Crystal record: Mg3WN3 (Cmcm)

The starting structure is a guess, made by putting other elements into a known structure and scaling its cell.

Method
The geometry is from r2SCAN (our DFT code, 500 eV cutoff) under symmetry constraints. Values from PBEsol (our DFT code) follow a separate relaxation.

Computing times, on virtual CPUs of a shared AMD EPYC server
Method | k-points | One run
r2SCAN (our DFT code) | 5×5×7 | 46 s on 1 CPU
r2SCAN (VASP) | 5×5×7 | not given
PBEsol (our DFT code) | 5×5×7 | 28 s on 1 CPU
r2SCAN+D3(BJ)-ATM+SOC (our DFT code) | 5×5×7 | 47 s on 2 CPUs
HSE06 (our DFT code) | 5×5×7 | 51 s on 4 CPUs
One run is the wall time to compute the 14-atom cell from scratch, at fixed geometry with those k-points, plus any analysis of its bands, orbitals and charges, which differs between methods.

The density of states is a broadened average over interpolated bands, and can be 20% or more from the value at the Fermi level itself. A review of the runs doubts the density of states from r2SCAN (our DFT code) and r2SCAN+D3(BJ)-ATM+SOC (our DFT code), as the k-mesh, or the interpolation on it, may be too coarse.

Structure
The crystal is orthorhombic (Cmcm). Its primitive cell in POSCAR format:
Mg3WN3
1.0
4.2113 -4.3093 0
4.2113 4.3093 0
0 0 4.4281
N Mg W
6 6 2
Direct
0.1423 0.8577 0.75
0.8577 0.1423 0.25
0.6109 0.8517 0.75
0.3891 0.1483 0.25
0.8517 0.6109 0.25
0.1483 0.3891 0.75
0.8901 0.1099 0.75
0.1099 0.8901 0.25
0.8762 0.6226 0.75
0.1238 0.3774 0.25
0.6226 0.8762 0.25
0.3774 0.1238 0.75
0.3701 0.6299 0.75
0.6299 0.3701 0.25

Properties
Formation energy (eV/atom): r2SCAN gives −0.767, PBEsol gives −0.687
Volume per atom (Å³): r2SCAN gives 11.48, PBEsol gives 11.44
Bulk modulus (GPa): PBEsol gives 142
Density of states within 0.4 eV of E_F (states/eV per atom): r2SCAN gives 0.04, PBEsol gives 0.06
Shear modulus (GPa): PBEsol gives 91
Debye temperature from elasticity (K): PBEsol gives 561
Highest phonon at Γ (cm⁻¹): PBEsol gives 797

It has no band gap in r2SCAN, and the states at the Fermi level are mainly W d and N p. The machine-learned potential SevenNet-0 has no result, as it relaxes the parent to another structure.

Stability
At 0 K, PBEsol finds no imaginary vibration at the zone centre.